Relaxed structures from a DFT study of these cases:
- a 2-atom Pd cluster on bare TiN(111), ending in Ti
- a single Pd adatom on bare TiN(111), ending in Ti
- a 3-atom Pd cluster on bare TiN(111), ending in Ti
- a 4-atom Pd cluster on bare TiN(111), ending in Ti
- a 5-atom Pd cluster on bare TiN(111), ending in Ti
- a 6-atom Pd cluster on bare TiN(111), ending in Ti

They can include metastable forms and reference structures, such as a clean host or a free molecule. Learned potentials proposed many of the starting structures, and made any amorphous part.

A slab (N36O12Pd3Ti48), relaxed in PBEsol with the first 48 atoms held:
99
Lattice="10.3475 0 0 -5.1737 8.9612 0 0 0 26.7" pbc="T T F"
O 1.725 0 2
O 6.898 0 2
O -0.862 1.494 2
O 4.311 1.494 2
O 1.725 2.987 2
O 6.898 2.987 2
O -0.862 4.481 2
O 4.311 4.481 2
O -3.449 5.974 2
O 1.725 5.974 2
O -0.862 7.468 2
O 4.311 7.468 2
Ti 3.449 0 2.95
Ti 8.623 0 2.95
Ti 0.862 1.494 2.95
Ti 6.036 1.494 2.95
Ti -1.725 2.987 2.95
Ti 3.449 2.987 2.95
Ti 0.862 4.481 2.95
Ti 6.036 4.481 2.95
Ti -1.725 5.974 2.95
Ti 3.449 5.974 2.95
Ti -4.312 7.468 2.95
Ti 0.862 7.468 2.95
N 0 0 4.17
N 5.174 0 4.17
N 2.587 1.494 4.17
N 7.761 1.494 4.17
N 0 2.987 4.17
N 5.174 2.987 4.17
N -2.587 4.481 4.17
N 2.587 4.481 4.17
N 0 5.974 4.17
N 5.174 5.974 4.17
N -2.587 7.468 4.17
N 2.587 7.468 4.17
Ti 1.725 0 5.389
Ti 6.898 0 5.389
Ti -0.862 1.494 5.389
Ti 4.311 1.494 5.389
Ti 1.725 2.987 5.389
Ti 6.898 2.987 5.389
Ti -0.862 4.481 5.389
Ti 4.311 4.481 5.389
Ti -3.449 5.974 5.389
Ti 1.725 5.974 5.389
Ti -0.862 7.468 5.389
Ti 4.311 7.468 5.389
N 8.624 0.002 6.614
N 0.858 1.498 6.61
N 6.039 1.49 6.61
N 3.451 2.99 6.603
N 8.616 2.99 6.613
N 0.857 4.482 6.61
N 6.038 4.489 6.611
N -1.724 5.976 6.614
N 3.455 5.98 6.611
N -4.307 7.476 6.613
N 0.868 7.463 6.613
N -1.719 8.959 6.61
Ti 10.341 0.008 7.842
Ti 2.585 1.49 7.824
Ti 7.759 1.486 7.841
Ti -0.015 2.989 7.84
Ti 5.18 2.989 7.826
Ti -2.589 4.491 7.841
Ti 2.585 4.486 7.826
Ti -0.006 5.969 7.842
Ti 5.182 5.989 7.84
Ti -2.577 7.466 7.842
Ti 2.596 7.471 7.842
Ti 0.009 8.949 7.84
N 4.323 1.481 9.034
N 1.708 2.99 9.034
N 4.323 4.5 9.035
N 1.725 0.001 9.055
N 9.473 1.498 9.067
N 6.9 2.991 9.056
N -0.876 4.482 9.068
N -3.443 5.99 9.067
N 1.727 5.978 9.056
N -0.852 7.459 9.067
N 4.322 7.481 9.067
N 1.732 8.95 9.068
Ti 8.627 0.005 10.141
Ti 3.452 2.993 10.124
Ti -1.722 5.98 10.141
Ti 3.446 0.028 10.163
Ti 0.888 1.505 10.164
Ti 6.023 1.514 10.164
Ti 8.613 2.992 10.151
Ti 0.886 4.48 10.164
Ti 6.024 4.471 10.167
Ti 3.447 5.959 10.167
Ti -4.303 7.483 10.152
Ti 0.871 7.462 10.152
Pd 2.611 1.531 12.058
Pd 5.136 2.991 12.058
Pd 2.608 4.447 12.059

A slab (N36O12Pd3Ti48, net moment 1.7 μB), relaxed in PBEsol with the first 48 atoms held:
99
Lattice="10.3475 0 0 -5.1737 8.9612 0 0 0 26.7" pbc="T T F"
O 1.725 0 2
O 6.898 0 2
O -0.862 1.494 2
O 4.311 1.494 2
O 1.725 2.987 2
O 6.898 2.987 2
O -0.862 4.481 2
O 4.311 4.481 2
O -3.449 5.974 2
O 1.725 5.974 2
O -0.862 7.468 2
O 4.311 7.468 2
Ti 3.449 0 2.95
Ti 8.623 0 2.95
Ti 0.862 1.494 2.95
Ti 6.036 1.494 2.95
Ti -1.725 2.987 2.95
Ti 3.449 2.987 2.95
Ti 0.862 4.481 2.95
Ti 6.036 4.481 2.95
Ti -1.725 5.974 2.95
Ti 3.449 5.974 2.95
Ti -4.312 7.468 2.95
Ti 0.862 7.468 2.95
N 0 0 4.17
N 5.174 0 4.17
N 2.587 1.494 4.17
N 7.761 1.494 4.17
N 0 2.987 4.17
N 5.174 2.987 4.17
N -2.587 4.481 4.17
N 2.587 4.481 4.17
N 0 5.974 4.17
N 5.174 5.974 4.17
N -2.587 7.468 4.17
N 2.587 7.468 4.17
Ti 1.725 0 5.389
Ti 6.898 0 5.389
Ti -0.862 1.494 5.389
Ti 4.311 1.494 5.389
Ti 1.725 2.987 5.389
Ti 6.898 2.987 5.389
Ti -0.862 4.481 5.389
Ti 4.311 4.481 5.389
Ti -3.449 5.974 5.389
Ti 1.725 5.974 5.389
Ti -0.862 7.468 5.389
Ti 4.311 7.468 5.389
N 8.621 0.007 6.614
N 0.861 1.492 6.606
N 6.031 1.489 6.614
N 3.452 2.987 6.606
N 8.614 2.987 6.612
N 0.861 4.483 6.606
N 6.031 4.486 6.614
N -1.726 5.968 6.614
N 3.454 5.982 6.612
N -4.305 7.469 6.614
N 0.869 7.466 6.614
N -1.72 8.954 6.612
Ti 0.001 0.003 7.838
Ti 2.594 1.481 7.827
Ti 7.747 1.495 7.844
Ti -0.014 2.987 7.827
Ti 5.171 2.987 7.838
Ti 2.594 4.493 7.827
Ti 7.747 4.479 7.843
Ti 0.001 5.972 7.839
Ti 5.18 5.987 7.844
Ti -2.579 7.457 7.843
Ti 2.595 7.479 7.843
Ti 0.006 8.949 7.843
N 1.724 2.987 9.014
N 6.898 0 9.078
N 4.321 1.481 9.052
N 9.47 1.492 9.052
N 6.882 2.987 9.072
N -0.878 4.483 9.052
N 4.321 4.493 9.052
N -3.449 5.974 9.078
N 1.731 5.989 9.052
N -0.854 7.454 9.072
N 4.32 7.482 9.071
N -3.443 8.947 9.052
Ti 3.439 0.019 10.157
Ti 8.629 0.011 10.153
Ti 0.876 1.516 10.163
Ti 6.024 1.493 10.153
Ti -1.703 2.987 10.157
Ti 3.423 2.987 10.163
Ti 0.875 4.458 10.163
Ti 6.024 4.481 10.153
Ti -1.719 5.963 10.153
Ti 3.439 5.956 10.157
Ti -4.305 7.479 10.153
Ti 0.869 7.457 10.153
Pd 2.545 1.563 12.079
Pd 0.08 2.987 12.078
Pd 2.546 4.409 12.077

A slab (N36O12Pd3Ti48), relaxed in PBEsol with the first 48 atoms held:
99
Lattice="10.3475 0 0 -5.1737 8.9612 0 0 0 26.7" pbc="T T F"
O 1.725 0 2
O 6.898 0 2
O -0.862 1.494 2
O 4.311 1.494 2
O 1.725 2.987 2
O 6.898 2.987 2
O -0.862 4.481 2
O 4.311 4.481 2
O -3.449 5.974 2
O 1.725 5.974 2
O -0.862 7.468 2
O 4.311 7.468 2
Ti 3.449 0 2.95
Ti 8.623 0 2.95
Ti 0.862 1.494 2.95
Ti 6.036 1.494 2.95
Ti -1.725 2.987 2.95
Ti 3.449 2.987 2.95
Ti 0.862 4.481 2.95
Ti 6.036 4.481 2.95
Ti -1.725 5.974 2.95
Ti 3.449 5.974 2.95
Ti -4.312 7.468 2.95
Ti 0.862 7.468 2.95
N 0 0 4.17
N 5.174 0 4.17
N 2.587 1.494 4.17
N 7.761 1.494 4.17
N 0 2.987 4.17
N 5.174 2.987 4.17
N -2.587 4.481 4.17
N 2.587 4.481 4.17
N 0 5.974 4.17
N 5.174 5.974 4.17
N -2.587 7.468 4.17
N 2.587 7.468 4.17
Ti 1.725 0 5.389
Ti 6.898 0 5.389
Ti -0.862 1.494 5.389
Ti 4.311 1.494 5.389
Ti 1.725 2.987 5.389
Ti 6.898 2.987 5.389
Ti -0.862 4.481 5.389
Ti 4.311 4.481 5.389
Ti -3.449 5.974 5.389
Ti 1.725 5.974 5.389
Ti -0.862 7.468 5.389
Ti 4.311 7.468 5.389
N 3.447 0 6.61
N 8.625 0 6.611
N 0.857 1.491 6.613
N 6.04 1.498 6.606
N -1.724 2.994 6.613
N 3.449 2.985 6.612
N 0.861 4.476 6.613
N 6.035 4.486 6.612
N -1.724 5.977 6.611
N 3.45 5.968 6.614
N 0.867 7.464 6.606
N 6.031 7.47 6.613
Ti 5.188 0 7.825
Ti 10.342 0 7.844
Ti 2.574 1.488 7.835
Ti 7.763 1.497 7.837
Ti 0 2.983 7.844
Ti 5.181 2.994 7.838
Ti 2.577 4.467 7.842
Ti 7.751 4.494 7.841
Ti 0.007 5.968 7.838
Ti 5.174 5.978 7.844
Ti -2.6 7.472 7.835
Ti 2.589 7.464 7.838
N 6.92 0 9.047
N 4.306 1.491 9.034
N -0.868 7.47 9.034
N 1.714 0 9.069
N -0.863 1.497 9.07
N 1.713 2.98 9.068
N 6.911 2.995 9.06
N -0.864 4.478 9.058
N 4.31 4.484 9.058
N 1.738 5.966 9.06
N 6.887 5.981 9.069
N 4.311 7.464 9.07
Ti 8.625 0 10.14
Ti 0.867 1.497 10.14
Ti -4.307 7.465 10.14
Ti 3.48 0 10.175
Ti 6.019 1.485 10.151
Ti -1.72 2.997 10.158
Ti 3.471 2.981 10.162
Ti 6.025 4.449 10.174
Ti 0.852 4.512 10.174
Ti -1.703 5.981 10.163
Ti 3.455 5.965 10.158
Ti 0.845 7.476 10.151
Pd 5.065 2.831 12.066
Pd -0.109 6.124 12.065
Pd -0.067 8.958 12.094

A slab (N36O12Pd3Ti48, net moment 7 μB), relaxed in r2SCAN+rVV10 with the first 48 atoms held:
99
Lattice="10.3475 0 0 -5.1737 8.9612 0 0 0 26.7" pbc="T T F"
O 1.725 0 2
O 6.898 0 2
O -0.862 1.494 2
O 4.311 1.494 2
O 1.725 2.987 2
O 6.898 2.987 2
O -0.862 4.481 2
O 4.311 4.481 2
O -3.449 5.974 2
O 1.725 5.974 2
O -0.862 7.468 2
O 4.311 7.468 2
Ti 3.449 0 2.95
Ti 8.623 0 2.95
Ti 0.862 1.494 2.95
Ti 6.036 1.494 2.95
Ti -1.725 2.987 2.95
Ti 3.449 2.987 2.95
Ti 0.862 4.481 2.95
Ti 6.036 4.481 2.95
Ti -1.725 5.974 2.95
Ti 3.449 5.974 2.95
Ti -4.312 7.468 2.95
Ti 0.862 7.468 2.95
N 0 0 4.17
N 5.174 0 4.17
N 2.587 1.494 4.17
N 7.761 1.494 4.17
N 0 2.987 4.17
N 5.174 2.987 4.17
N -2.587 4.481 4.17
N 2.587 4.481 4.17
N 0 5.974 4.17
N 5.174 5.974 4.17
N -2.587 7.468 4.17
N 2.587 7.468 4.17
Ti 1.725 0 5.389
Ti 6.898 0 5.389
Ti -0.862 1.494 5.389
Ti 4.311 1.494 5.389
Ti 1.725 2.987 5.389
Ti 6.898 2.987 5.389
Ti -0.862 4.481 5.389
Ti 4.311 4.481 5.389
Ti -3.449 5.974 5.389
Ti 1.725 5.974 5.389
Ti -0.862 7.468 5.389
Ti 4.311 7.468 5.389
N 8.622 0.004 6.627
N 0.862 1.493 6.621
N 6.033 1.491 6.627
N 3.45 2.987 6.621
N 8.615 2.987 6.625
N 0.862 4.482 6.621
N 6.033 4.483 6.627
N -1.725 5.97 6.627
N 3.453 5.981 6.625
N -4.308 7.469 6.627
N 0.866 7.466 6.627
N -1.721 8.955 6.625
Ti 0.002 0.003 7.863
Ti 2.593 1.483 7.853
Ti 7.753 1.494 7.865
Ti -0.012 2.987 7.853
Ti 5.171 2.987 7.864
Ti 2.593 4.492 7.853
Ti 7.753 4.481 7.865
Ti 0.002 5.971 7.864
Ti 5.177 5.981 7.865
Ti -2.583 7.462 7.865
Ti 2.591 7.474 7.865
Ti 0.004 8.955 7.865
N 6.898 0 9.088
N 4.317 1.479 9.077
N 9.47 1.497 9.077
N 1.724 2.987 9.064
N 6.884 2.987 9.081
N -0.878 4.478 9.077
N 4.317 4.495 9.077
N -3.449 5.974 9.088
N 1.734 5.986 9.077
N -0.855 7.455 9.081
N 4.318 7.48 9.081
N -3.439 8.95 9.077
Ti 3.447 0.004 10.21
Ti 8.629 0.008 10.213
Ti 0.865 1.498 10.217
Ti 6.027 1.495 10.214
Ti -1.721 2.987 10.21
Ti 3.444 2.988 10.217
Ti 0.865 4.476 10.217
Ti 6.027 4.479 10.214
Ti -1.718 5.967 10.214
Ti 3.447 5.971 10.21
Ti -4.308 7.477 10.214
Ti 0.865 7.459 10.214
Pd 2.556 1.547 12.117
Pd 0.061 2.988 12.119
Pd 2.557 4.429 12.123

A slab (N36O12Pd3Ti48, net moment 3.6 μB), relaxed in RPBE with the first 48 atoms held:
99
Lattice="10.3475 0 0 -5.1737 8.9612 0 0 0 26.7" pbc="T T F"
O 1.725 0 2
O 6.898 0 2
O -0.862 1.494 2
O 4.311 1.494 2
O 1.725 2.987 2
O 6.898 2.987 2
O -0.862 4.481 2
O 4.311 4.481 2
O -3.449 5.974 2
O 1.725 5.974 2
O -0.862 7.468 2
O 4.311 7.468 2
Ti 3.449 0 2.95
Ti 8.623 0 2.95
Ti 0.862 1.494 2.95
Ti 6.036 1.494 2.95
Ti -1.725 2.987 2.95
Ti 3.449 2.987 2.95
Ti 0.862 4.481 2.95
Ti 6.036 4.481 2.95
Ti -1.725 5.974 2.95
Ti 3.449 5.974 2.95
Ti -4.312 7.468 2.95
Ti 0.862 7.468 2.95
N 0 0 4.17
N 5.174 0 4.17
N 2.587 1.494 4.17
N 7.761 1.494 4.17
N 0 2.987 4.17
N 5.174 2.987 4.17
N -2.587 4.481 4.17
N 2.587 4.481 4.17
N 0 5.974 4.17
N 5.174 5.974 4.17
N -2.587 7.468 4.17
N 2.587 7.468 4.17
Ti 1.725 0 5.389
Ti 6.898 0 5.389
Ti -0.862 1.494 5.389
Ti 4.311 1.494 5.389
Ti 1.725 2.987 5.389
Ti 6.898 2.987 5.389
Ti -0.862 4.481 5.389
Ti 4.311 4.481 5.389
Ti -3.449 5.974 5.389
Ti 1.725 5.974 5.389
Ti -0.862 7.468 5.389
Ti 4.311 7.468 5.389
N 8.622 0.005 6.661
N 0.862 1.493 6.656
N 6.032 1.491 6.661
N 3.45 2.987 6.656
N 8.618 2.987 6.66
N 0.862 4.482 6.656
N 6.032 4.484 6.661
N -1.725 5.97 6.661
N 3.452 5.979 6.66
N -4.307 7.469 6.661
N 0.867 7.466 6.661
N -1.722 8.957 6.66
Ti 0.003 0.006 7.919
Ti 2.592 1.485 7.911
Ti 7.75 1.494 7.919
Ti -0.01 2.987 7.911
Ti 5.167 2.987 7.919
Ti 2.592 4.49 7.912
Ti 7.75 4.481 7.919
Ti 0.003 5.969 7.919
Ti 5.179 5.983 7.919
Ti -2.582 7.459 7.919
Ti 2.592 7.477 7.919
Ti 0.005 8.953 7.919
N 1.724 2.987 9.137
N 6.898 0 9.17
N 4.32 1.483 9.159
N 9.471 1.492 9.159
N 6.881 2.987 9.163
N -0.876 4.482 9.159
N 4.32 4.492 9.158
N -3.449 5.974 9.17
N 1.73 5.987 9.158
N -0.854 7.453 9.163
N 4.32 7.483 9.163
N -3.444 8.949 9.158
Ti 3.445 0.007 10.297
Ti 8.626 0.008 10.303
Ti 0.872 1.509 10.323
Ti 6.028 1.492 10.303
Ti -1.717 2.987 10.297
Ti 3.431 2.987 10.322
Ti 0.872 4.465 10.322
Ti 6.028 4.482 10.303
Ti -1.722 5.966 10.303
Ti 3.446 5.968 10.297
Ti -4.306 7.474 10.303
Ti 0.868 7.462 10.303
Pd 2.583 1.501 12.295
Pd 0.01 2.988 12.295
Pd 2.582 4.473 12.295

A slab (N36O12Pd4Ti48), relaxed in PBEsol with the first 48 atoms held:
100
Lattice="10.3475 0 0 -5.1737 8.9612 0 0 0 26.7" pbc="T T F"
O 1.725 0 2
O 6.898 0 2
O -0.862 1.494 2
O 4.311 1.494 2
O 1.725 2.987 2
O 6.898 2.987 2
O -0.862 4.481 2
O 4.311 4.481 2
O -3.449 5.974 2
O 1.725 5.974 2
O -0.862 7.468 2
O 4.311 7.468 2
Ti 3.449 0 2.95
Ti 8.623 0 2.95
Ti 0.862 1.494 2.95
Ti 6.036 1.494 2.95
Ti -1.725 2.987 2.95
Ti 3.449 2.987 2.95
Ti 0.862 4.481 2.95
Ti 6.036 4.481 2.95
Ti -1.725 5.974 2.95
Ti 3.449 5.974 2.95
Ti -4.312 7.468 2.95
Ti 0.862 7.468 2.95
N 0 0 4.17
N 5.174 0 4.17
N 2.587 1.494 4.17
N 7.761 1.494 4.17
N 0 2.987 4.17
N 5.174 2.987 4.17
N -2.587 4.481 4.17
N 2.587 4.481 4.17
N 0 5.974 4.17
N 5.174 5.974 4.17
N -2.587 7.468 4.17
N 2.587 7.468 4.17
Ti 1.725 0 5.389
Ti 6.898 0 5.389
Ti -0.862 1.494 5.389
Ti 4.311 1.494 5.389
Ti 1.725 2.987 5.389
Ti 6.898 2.987 5.389
Ti -0.862 4.481 5.389
Ti 4.311 4.481 5.389
Ti -3.449 5.974 5.389
Ti 1.725 5.974 5.389
Ti -0.862 7.468 5.389
Ti 4.311 7.468 5.389
N 3.456 0 6.613
N 8.623 0.006 6.611
N 0.87 1.496 6.61
N 6.038 1.493 6.615
N 3.453 2.99 6.612
N 8.622 2.984 6.612
N 0.861 4.482 6.608
N 6.036 4.482 6.612
N -1.726 5.972 6.61
N 3.447 5.982 6.607
N -4.308 7.472 6.609
N 0.86 7.472 6.612
Ti 0.006 0 7.831
Ti 5.177 0.004 7.846
Ti 2.605 1.486 7.836
Ti 7.758 1.495 7.845
Ti -0.004 2.985 7.836
Ti 5.181 2.979 7.839
Ti 2.581 4.491 7.828
Ti 7.761 4.463 7.836
Ti -0.001 5.971 7.832
Ti 5.168 5.985 7.828
Ti -2.582 7.472 7.837
Ti 2.583 7.476 7.838
N 1.732 2.986 9.037
N 4.316 4.479 9.039
N -3.448 5.971 9.037
N 1.718 5.998 9.049
N 4.298 7.488 9.048
N 1.735 0.003 9.053
N 6.9 0.004 9.074
N -0.861 1.495 9.06
N 4.323 1.492 9.069
N 6.9 2.98 9.07
N -0.864 4.477 9.053
N -0.86 7.471 9.058
Ti 8.63 0.014 10.149
Ti 6.036 1.506 10.14
Ti 3.456 5.974 10.148
Ti 0.863 1.52 10.162
Ti -1.69 3.004 10.171
Ti 3.444 3.013 10.173
Ti 0.88 4.482 10.15
Ti 6.027 4.505 10.175
Ti -1.738 5.993 10.164
Ti 0.854 7.472 10.151
Ti 6.036 7.459 10.15
Ti -1.742 8.946 10.173
Pd 0.212 2.993 12.062
Pd 2.688 4.446 12.081
Pd 5.159 5.88 12.08
Pd -2.686 7.294 12.061

A slab (N36O12Pd4Ti48), relaxed in PBEsol with the first 48 atoms held:
100
Lattice="10.3475 0 0 -5.1737 8.9612 0 0 0 26.7" pbc="T T F"
O 1.725 0 2
O 6.898 0 2
O -0.862 1.494 2
O 4.311 1.494 2
O 1.725 2.987 2
O 6.898 2.987 2
O -0.862 4.481 2
O 4.311 4.481 2
O -3.449 5.974 2
O 1.725 5.974 2
O -0.862 7.468 2
O 4.311 7.468 2
Ti 3.449 0 2.95
Ti 8.623 0 2.95
Ti 0.862 1.494 2.95
Ti 6.036 1.494 2.95
Ti -1.725 2.987 2.95
Ti 3.449 2.987 2.95
Ti 0.862 4.481 2.95
Ti 6.036 4.481 2.95
Ti -1.725 5.974 2.95
Ti 3.449 5.974 2.95
Ti -4.312 7.468 2.95
Ti 0.862 7.468 2.95
N 0 0 4.17
N 5.174 0 4.17
N 2.587 1.494 4.17
N 7.761 1.494 4.17
N 0 2.987 4.17
N 5.174 2.987 4.17
N -2.587 4.481 4.17
N 2.587 4.481 4.17
N 0 5.974 4.17
N 5.174 5.974 4.17
N -2.587 7.468 4.17
N 2.587 7.468 4.17
Ti 1.725 0 5.389
Ti 6.898 0 5.389
Ti -0.862 1.494 5.389
Ti 4.311 1.494 5.389
Ti 1.725 2.987 5.389
Ti 6.898 2.987 5.389
Ti -0.862 4.481 5.389
Ti 4.311 4.481 5.389
Ti -3.449 5.974 5.389
Ti 1.725 5.974 5.389
Ti -0.862 7.468 5.389
Ti 4.311 7.468 5.389
N 8.628 0.004 6.614
N 0.869 1.492 6.614
N 6.044 1.495 6.615
N -1.728 2.991 6.612
N 3.45 2.98 6.613
N 0.86 4.478 6.606
N 6.029 4.476 6.613
N -1.732 5.976 6.607
N 3.448 5.975 6.609
N 0.864 7.473 6.606
N 6.03 7.469 6.614
N -1.724 8.959 6.613
Ti 0.006 0.006 7.846
Ti 5.178 0.003 7.841
Ti 2.595 1.484 7.843
Ti 7.774 1.498 7.843
Ti 0 2.981 7.832
Ti 5.171 2.978 7.844
Ti 2.59 4.468 7.83
Ti 7.745 4.483 7.839
Ti -0.012 5.984 7.818
Ti 5.166 5.969 7.84
Ti -2.596 7.471 7.838
Ti 2.593 7.479 7.836
N -0.872 4.478 9.031
N 1.724 5.973 9.021
N -0.873 7.485 9.048
N 1.723 0 9.077
N 6.9 0.014 9.059
N -0.848 1.492 9.072
N 4.322 1.482 9.074
N 1.731 2.974 9.055
N 6.894 2.985 9.066
N 4.313 4.466 9.058
N 6.879 5.981 9.063
N 4.319 7.479 9.058
Ti -1.714 5.958 10.145
Ti -1.721 8.957 10.144
Ti 0.866 1.505 10.151
Ti 6.046 1.492 10.165
Ti -1.731 3.017 10.165
Ti 3.442 3.006 10.16
Ti 0.87 4.501 10.163
Ti 6.057 4.485 10.185
Ti 3.424 5.969 10.171
Ti 0.864 7.446 10.165
Ti 6.021 7.469 10.155
Ti 3.435 8.941 10.164
Pd -2.417 4.486 12.066
Pd 2.526 4.526 12.08
Pd 0.036 5.909 12.111
Pd 2.483 7.343 12.085

A slab (N36O12Pd4Ti48), relaxed in PBEsol with the first 48 atoms held:
100
Lattice="10.3475 0 0 -5.1737 8.9612 0 0 0 26.7" pbc="T T F"
O 1.725 0 2
O 6.898 0 2
O -0.862 1.494 2
O 4.311 1.494 2
O 1.725 2.987 2
O 6.898 2.987 2
O -0.862 4.481 2
O 4.311 4.481 2
O -3.449 5.974 2
O 1.725 5.974 2
O -0.862 7.468 2
O 4.311 7.468 2
Ti 3.449 0 2.95
Ti 8.623 0 2.95
Ti 0.862 1.494 2.95
Ti 6.036 1.494 2.95
Ti -1.725 2.987 2.95
Ti 3.449 2.987 2.95
Ti 0.862 4.481 2.95
Ti 6.036 4.481 2.95
Ti -1.725 5.974 2.95
Ti 3.449 5.974 2.95
Ti -4.312 7.468 2.95
Ti 0.862 7.468 2.95
N 0 0 4.17
N 5.174 0 4.17
N 2.587 1.494 4.17
N 7.761 1.494 4.17
N 0 2.987 4.17
N 5.174 2.987 4.17
N -2.587 4.481 4.17
N 2.587 4.481 4.17
N 0 5.974 4.17
N 5.174 5.974 4.17
N -2.587 7.468 4.17
N 2.587 7.468 4.17
Ti 1.725 0 5.389
Ti 6.898 0 5.389
Ti -0.862 1.494 5.389
Ti 4.311 1.494 5.389
Ti 1.725 2.987 5.389
Ti 6.898 2.987 5.389
Ti -0.862 4.481 5.389
Ti 4.311 4.481 5.389
Ti -3.449 5.974 5.389
Ti 1.725 5.974 5.389
Ti -0.862 7.468 5.389
Ti 4.311 7.468 5.389
N 3.451 0.006 6.607
N 8.62 0.002 6.616
N 0.862 1.485 6.615
N 6.041 1.503 6.613
N -1.718 2.986 6.612
N 3.452 2.985 6.616
N 0.865 4.472 6.612
N 6.032 4.486 6.612
N -1.724 5.975 6.602
N 3.442 5.97 6.615
N 0.866 7.472 6.607
N 6.028 7.466 6.612
Ti 5.182 0.015 7.835
Ti 2.589 1.493 7.84
Ti 7.772 1.498 7.843
Ti 0.007 2.972 7.841
Ti 5.172 2.999 7.843
Ti -2.586 4.482 7.831
Ti 2.586 4.465 7.846
Ti 0.009 5.97 7.821
Ti 5.157 5.972 7.841
Ti -2.595 7.474 7.821
Ti 2.585 7.47 7.839
Ti 5.16 8.953 7.846
N -0.852 4.466 9.038
N 6.88 5.976 9.038
N -0.854 7.482 9.016
N 1.708 0.001 9.055
N 6.908 0.016 9.059
N -0.855 1.482 9.076
N 4.321 1.51 9.059
N 1.732 2.974 9.076
N 6.904 2.998 9.061
N 4.298 4.481 9.076
N 1.733 5.961 9.055
N 4.297 7.468 9.076
Ti 0.867 1.483 10.15
Ti -1.721 5.981 10.133
Ti 3.438 5.973 10.15
Ti 8.612 0.004 10.154
Ti 6.032 1.487 10.18
Ti -1.73 3.017 10.171
Ti 3.458 2.98 10.154
Ti 0.847 4.502 10.164
Ti 6.064 4.491 10.171
Ti -4.285 7.465 10.164
Ti 0.838 7.474 10.161
Ti -1.707 8.943 10.161
Pd -2.562 4.525 12.065
Pd -0.063 5.999 12.091
Pd -2.533 7.426 12.091
Pd -0.063 8.851 12.074

A slab (N36O12Pd4Ti48), relaxed in PBEsol with the first 48 atoms held:
100
Lattice="10.3475 0 0 -5.1737 8.9612 0 0 0 26.7" pbc="T T F"
O 1.725 0 2
O 6.898 0 2
O -0.862 1.494 2
O 4.311 1.494 2
O 1.725 2.987 2
O 6.898 2.987 2
O -0.862 4.481 2
O 4.311 4.481 2
O -3.449 5.974 2
O 1.725 5.974 2
O -0.862 7.468 2
O 4.311 7.468 2
Ti 3.449 0 2.95
Ti 8.623 0 2.95
Ti 0.862 1.494 2.95
Ti 6.036 1.494 2.95
Ti -1.725 2.987 2.95
Ti 3.449 2.987 2.95
Ti 0.862 4.481 2.95
Ti 6.036 4.481 2.95
Ti -1.725 5.974 2.95
Ti 3.449 5.974 2.95
Ti -4.312 7.468 2.95
Ti 0.862 7.468 2.95
N 0 0 4.17
N 5.174 0 4.17
N 2.587 1.494 4.17
N 7.761 1.494 4.17
N 0 2.987 4.17
N 5.174 2.987 4.17
N -2.587 4.481 4.17
N 2.587 4.481 4.17
N 0 5.974 4.17
N 5.174 5.974 4.17
N -2.587 7.468 4.17
N 2.587 7.468 4.17
Ti 1.725 0 5.389
Ti 6.898 0 5.389
Ti -0.862 1.494 5.389
Ti 4.311 1.494 5.389
Ti 1.725 2.987 5.389
Ti 6.898 2.987 5.389
Ti -0.862 4.481 5.389
Ti 4.311 4.481 5.389
Ti -3.449 5.974 5.389
Ti 1.725 5.974 5.389
Ti -0.862 7.468 5.389
Ti 4.311 7.468 5.389
N 0.854 1.494 6.611
N 6.037 1.494 6.606
N 3.449 2.988 6.606
N 8.616 2.991 6.613
N 0.863 4.472 6.613
N 6.04 4.488 6.611
N -1.718 5.979 6.613
N 3.456 5.97 6.613
N -4.311 7.476 6.613
N 0.866 7.46 6.611
N -1.725 8.96 6.606
N 3.442 8.957 6.613
Ti 10.328 0.003 7.841
Ti 2.573 1.493 7.829
Ti 7.756 1.494 7.839
Ti -0.019 2.983 7.841
Ti 5.181 2.999 7.829
Ti -2.58 4.499 7.841
Ti 2.589 4.477 7.839
Ti 0.012 5.959 7.841
Ti 5.186 5.989 7.841
Ti 2.593 7.449 7.841
Ti -2.585 7.471 7.838
Ti 0.007 8.949 7.829
N 1.711 0.003 9.048
N 4.311 1.494 9.017
N 1.711 2.985 9.048
N 6.903 3.001 9.048
N 4.321 4.492 9.048
N -0.853 7.457 9.048
N 1.729 8.948 9.048
N 9.462 1.494 9.072
N -0.862 4.481 9.08
N -3.438 5.994 9.072
N 1.736 5.954 9.072
N 4.311 7.468 9.08
Ti 8.601 0.002 10.148
Ti 8.601 2.986 10.148
Ti 0.875 4.462 10.148
Ti -1.715 5.995 10.149
Ti 3.459 5.955 10.148
Ti -4.298 7.487 10.149
Ti 3.468 0.033 10.187
Ti 0.881 1.494 10.155
Ti 5.998 1.494 10.187
Ti 3.468 2.955 10.187
Ti 6.027 4.465 10.156
Ti 0.853 7.484 10.155
Pd 5.115 0.099 12.099
Pd 2.702 1.492 12.099
Pd 5.115 2.885 12.1
Pd 4.311 1.492 14.17
